Relaxed structures from a DFT study of MoSi2 (I4/mmm); C11b structure, in shear on (001) along [110]

They can include metastable forms, forms that only their symmetry keeps from distorting, and reference structures, such as a clean host or a free molecule. Many lattices were held, and may come from another functional.

The crystal (MoSi2), relaxed in r2SCAN with its shear strain held at 1.4% and its other strains free:
{"group": "C2/m", "cell": {"a": 4.529, "b": 4.529, "c": 4.49, "beta": 119.48}, "sites": [["Mo", "2a", 0, 0, 0], ["Si", "4i", 0.1642, 0.5, 0.3294]]}

The crystal (MoSi2), relaxed in r2SCAN with its shear strain held at 3.5% and its other strains free:
{"group": "C2/m", "cell": {"a": 4.531, "b": 4.528, "c": 4.452, "beta": 118.56}, "sites": [["Mo", "2a", 0, 0, 0], ["Si", "4i", 0.1634, 0.5, 0.3293]]}

The crystal (MoSi2), relaxed in r2SCAN with its shear strain held at 7% and its other strains free:
{"group": "C2/m", "cell": {"a": 4.539, "b": 4.528, "c": 4.393, "beta": 117.02}, "sites": [["Mo", "2a", 0, 0, 0], ["Si", "4i", 0.162, 0.5, 0.329]]}

The crystal (MoSi2), relaxed in r2SCAN with its shear strain held at 10.5% and its other strains free:
{"group": "C2/m", "cell": {"a": 4.55, "b": 4.526, "c": 4.344, "beta": 115.42}, "sites": [["Mo", "2a", 0, 0, 0], ["Si", "4i", 0.1605, 0.5, 0.3286]]}

The crystal (MoSi2), relaxed in r2SCAN with its shear strain held at 14% and its other strains free:
{"group": "C2/m", "cell": {"a": 4.567, "b": 4.523, "c": 4.303, "beta": 113.8}, "sites": [["Mo", "2a", 0, 0, 0], ["Si", "4i", 0.1591, 0.5, 0.3282]]}

The crystal (MoSi2), relaxed in r2SCAN with its shear strain held at 17.5% and its other strains free:
{"group": "C2/m", "cell": {"a": 4.585, "b": 4.516, "c": 4.273, "beta": 112.12}, "sites": [["Mo", "2a", 0, 0, 0], ["Si", "4i", 0.1579, 0.5, 0.3278]]}

The crystal (MoSi2), relaxed in r2SCAN with its shear strain held at 21% and its other strains free:
{"group": "C2/m", "cell": {"a": 4.606, "b": 4.511, "c": 4.251, "beta": 110.41}, "sites": [["Mo", "2a", 0, 0, 0], ["Si", "4i", 0.1561, 0.5, 0.3268]]}

The crystal (MoSi2), relaxed in r2SCAN with its shear strain held at 28% and its other strains free:
{"group": "C2/m", "cell": {"a": 4.582, "b": 4.527, "c": 4.307, "beta": 106.13}, "sites": [["Mo", "2a", 0, 0, 0], ["Si", "4i", 0.1331, 0.5, 0.3096]]}

The crystal (MoSi2), relaxed in r2SCAN with its shear strain held at 26.25% and its other strains free:
{"group": "C2/m", "cell": {"a": 4.62, "b": 4.513, "c": 4.251, "beta": 107.58}, "sites": [["Mo", "2a", 0, 0, 0], ["Si", "4i", 0.1468, 0.5, 0.3203]]}

The crystal (MoSi2), relaxed in r2SCAN with its shear strain held at 24.5% and its other strains free:
{"group": "C2/m", "cell": {"a": 4.617, "b": 4.51, "c": 4.248, "beta": 108.54}, "sites": [["Mo", "2a", 0, 0, 0], ["Si", "4i", 0.1507, 0.5, 0.3229]]}

The crystal (MoSi2), relaxed in PBEsol with its shear strain held at 1.4% and its other strains free:
{"group": "C2/m", "cell": {"a": 4.514, "b": 4.514, "c": 4.489, "beta": 119.38}, "sites": [["Mo", "2a", 0, 0, 0], ["Si", "4i", 0.1645, 0.5, 0.3298]]}

The crystal (MoSi2), relaxed in PBEsol with its shear strain held at 3.5% and its other strains free:
{"group": "C2/m", "cell": {"a": 4.517, "b": 4.514, "c": 4.451, "beta": 118.47}, "sites": [["Mo", "2a", 0, 0, 0], ["Si", "4i", 0.1638, 0.5, 0.3298]]}

The crystal (MoSi2), relaxed in PBEsol with its shear strain held at 7% and its other strains free:
{"group": "C2/m", "cell": {"a": 4.524, "b": 4.512, "c": 4.394, "beta": 116.91}, "sites": [["Mo", "2a", 0, 0, 0], ["Si", "4i", 0.1626, 0.5, 0.3296]]}

The crystal (MoSi2), relaxed in PBEsol with its shear strain held at 10.5% and its other strains free:
{"group": "C2/m", "cell": {"a": 4.537, "b": 4.509, "c": 4.345, "beta": 115.31}, "sites": [["Mo", "2a", 0, 0, 0], ["Si", "4i", 0.1616, 0.5, 0.3294]]}

The crystal (MoSi2), relaxed in PBEsol with its shear strain held at 14% and its other strains free:
{"group": "C2/m", "cell": {"a": 4.554, "b": 4.502, "c": 4.307, "beta": 113.68}, "sites": [["Mo", "2a", 0, 0, 0], ["Si", "4i", 0.1607, 0.5, 0.3294]]}

The crystal (MoSi2), relaxed in PBEsol with its shear strain held at 17.5% and its other strains free:
{"group": "C2/m", "cell": {"a": 4.575, "b": 4.496, "c": 4.274, "beta": 112.02}, "sites": [["Mo", "2a", 0, 0, 0], ["Si", "4i", 0.1598, 0.5, 0.329]]}

The crystal (MoSi2), relaxed in PBEsol with its shear strain held at 21% and its other strains free:
{"group": "C2/m", "cell": {"a": 4.598, "b": 4.486, "c": 4.252, "beta": 110.33}, "sites": [["Mo", "2a", 0, 0, 0], ["Si", "4i", 0.1585, 0.5, 0.3285]]}

The crystal (MoSi2), relaxed in PBEsol with its shear strain held at 28% and its other strains free:
{"group": "C2/m", "cell": {"a": 4.621, "b": 4.485, "c": 4.248, "beta": 106.62}, "sites": [["Mo", "2a", 0, 0, 0], ["Si", "4i", 0.1495, 0.5, 0.3224]]}

The crystal (MoSi2), relaxed in PBEsol with its shear strain held at 24.5% and its other strains free:
{"group": "C2/m", "cell": {"a": 4.616, "b": 4.482, "c": 4.243, "beta": 108.55}, "sites": [["Mo", "2a", 0, 0, 0], ["Si", "4i", 0.1553, 0.5, 0.3265]]}

The crystal (MoSi2), relaxed in RPBE with its shear strain held at 1.4% and its other strains free:
{"group": "C2/m", "cell": {"a": 4.568, "b": 4.567, "c": 4.535, "beta": 119.43}, "sites": [["Mo", "2a", 0, 0, 0], ["Si", "4i", 0.1645, 0.5, 0.3299]]}

The crystal (MoSi2), relaxed in RPBE with its shear strain held at 3.5% and its other strains free:
{"group": "C2/m", "cell": {"a": 4.57, "b": 4.567, "c": 4.496, "beta": 118.52}, "sites": [["Mo", "2a", 0, 0, 0], ["Si", "4i", 0.1638, 0.5, 0.3298]]}

The crystal (MoSi2), relaxed in RPBE with its shear strain held at 7% and its other strains free:
{"group": "C2/m", "cell": {"a": 4.578, "b": 4.566, "c": 4.439, "beta": 116.96}, "sites": [["Mo", "2a", 0, 0, 0], ["Si", "4i", 0.1625, 0.5, 0.3297]]}

The crystal (MoSi2), relaxed in RPBE with its shear strain held at 10.5% and its other strains free:
{"group": "C2/m", "cell": {"a": 4.591, "b": 4.563, "c": 4.39, "beta": 115.37}, "sites": [["Mo", "2a", 0, 0, 0], ["Si", "4i", 0.1613, 0.5, 0.3295]]}

The crystal (MoSi2), relaxed in RPBE with its shear strain held at 14% and its other strains free:
{"group": "C2/m", "cell": {"a": 4.608, "b": 4.557, "c": 4.352, "beta": 113.72}, "sites": [["Mo", "2a", 0, 0, 0], ["Si", "4i", 0.1605, 0.5, 0.3294]]}

The crystal (MoSi2), relaxed in RPBE with its shear strain held at 17.5% and its other strains free:
{"group": "C2/m", "cell": {"a": 4.629, "b": 4.551, "c": 4.32, "beta": 112.07}, "sites": [["Mo", "2a", 0, 0, 0], ["Si", "4i", 0.1597, 0.5, 0.3292]]}

The crystal (MoSi2), relaxed in RPBE with its shear strain held at 21% and its other strains free:
{"group": "C2/m", "cell": {"a": 4.653, "b": 4.542, "c": 4.299, "beta": 110.38}, "sites": [["Mo", "2a", 0, 0, 0], ["Si", "4i", 0.1584, 0.5, 0.3288]]}

The crystal (MoSi2), relaxed in RPBE with its shear strain held at 28% and its other strains free:
{"group": "C2/m", "cell": {"a": 4.666, "b": 4.548, "c": 4.312, "beta": 106.53}, "sites": [["Mo", "2a", 0, 0, 0], ["Si", "4i", 0.1458, 0.5, 0.3201]]}

The crystal (MoSi2), relaxed in RPBE with its shear strain held at 26.25% and its other strains free:
{"group": "C2/m", "cell": {"a": 4.68, "b": 4.54, "c": 4.288, "beta": 107.69}, "sites": [["Mo", "2a", 0, 0, 0], ["Si", "4i", 0.1532, 0.5, 0.3257]]}

The crystal (MoSi2), relaxed in RPBE with its shear strain held at 24.5% and its other strains free:
{"group": "C2/m", "cell": {"a": 4.67, "b": 4.538, "c": 4.293, "beta": 108.57}, "sites": [["Mo", "2a", 0, 0, 0], ["Si", "4i", 0.1545, 0.5, 0.3262]]}
